Crystal record: Al3GaGe4Se4 (R-3m)

Al3GaGe4Se4 was derived from GaGeSe (R-3m; itself a constructed crystal) by replacing 75% of the Ga by Al in an ordered pattern, then rearranging the Al and Ga atoms into a pattern of space group R-3m.

How was it computed?
VASP relaxed the cell in HSE06+D3, with PBE PAW potentials (Al, Ga_d, Ge_d, Se), a 500 eV cutoff, Gaussian smearing of 0.02 eV, 25% exact exchange screened at 0.2 1/Å, and energies, forces and stresses corrected to twice the k-points along each axis by r2SCAN's change. A copy was also relaxed with r2SCAN+D3(BJ) (our DFT code).

Computing times, on virtual CPUs of a shared AMD EPYC server
Method | k-points | One run
HSE06+D3 (VASP) | 2×2×2 | not given
r2SCAN+D3(BJ) (our DFT code) | 3×3×2 | 50 s on 2 CPUs
DD-r2SCANH (our DFT code) | 2×2×1 | 61 s on 2 CPUs
One run is the wall time to compute the 24-atom cell from scratch, at fixed geometry with those k-points, plus any analysis of its bands, orbitals and charges, which differs between methods. One run of DD-r2SCANH (our DFT code) leaves out the run for its permittivity. Semilocal runs correct the energies, forces and stresses of HSE06+D3 (VASP) for a coarse k-mesh, and a single run's time leaves them out.

HSE06+D3 (VASP): In tests on layered crystals, this functional mostly had a layer's own lattice within 1%, but put the layers 2 to 3% too far apart. The HSE06+D3 k-mesh is coarse, which can put its gap about 0.05 eV off.

Where are the atoms?
data_Al3GaGe4Se4
_symmetry_space_group_name_H-M 'R-3m'
_symmetry_Int_Tables_number 166
_cell_length_a 7.749
_cell_length_b 7.749
_cell_length_c 34.597
_cell_angle_alpha 90
_cell_angle_beta 90
_cell_angle_gamma 120
loop_
_atom_site_label
_atom_site_fract_x
_atom_site_fract_y
_atom_site_fract_z
Al1 0.166 0.332 0.0822
Ga1 0 0 0.248
Ge1 0.1677 0.3354 0.1533
Ge2 0 0 0.1778
Se1 0 0 0.3854
Se2 0.333 0.1665 0.0521

What is known of its stability?
At 0 K, rVV10 in our DFT code finds no imaginary vibration at the zone centre.

What does the calculation predict?
Property | Method and value
Band gap (eV) | HSE06+D3 gives 1.27, r2SCAN+D3(BJ) gives 0.89
Formation energy (eV/atom) | r2SCAN+D3(BJ) gives −0.541
Volume per atom (Å³) | HSE06+D3 gives 24.99, r2SCAN+D3(BJ) gives 24.14
Harmonic-mean electron mass (m_e) | r2SCAN+D3(BJ) gives 0.397

In HSE06+D3 the gap is direct in this ordered cell; the valence edge is mainly Ge p. rVV10 in the program VASP disagrees on the band gap, giving 0.22 eV. HLE16 in the program VASP disagrees on the harmonic-mean electron mass, giving 0.221 m_e.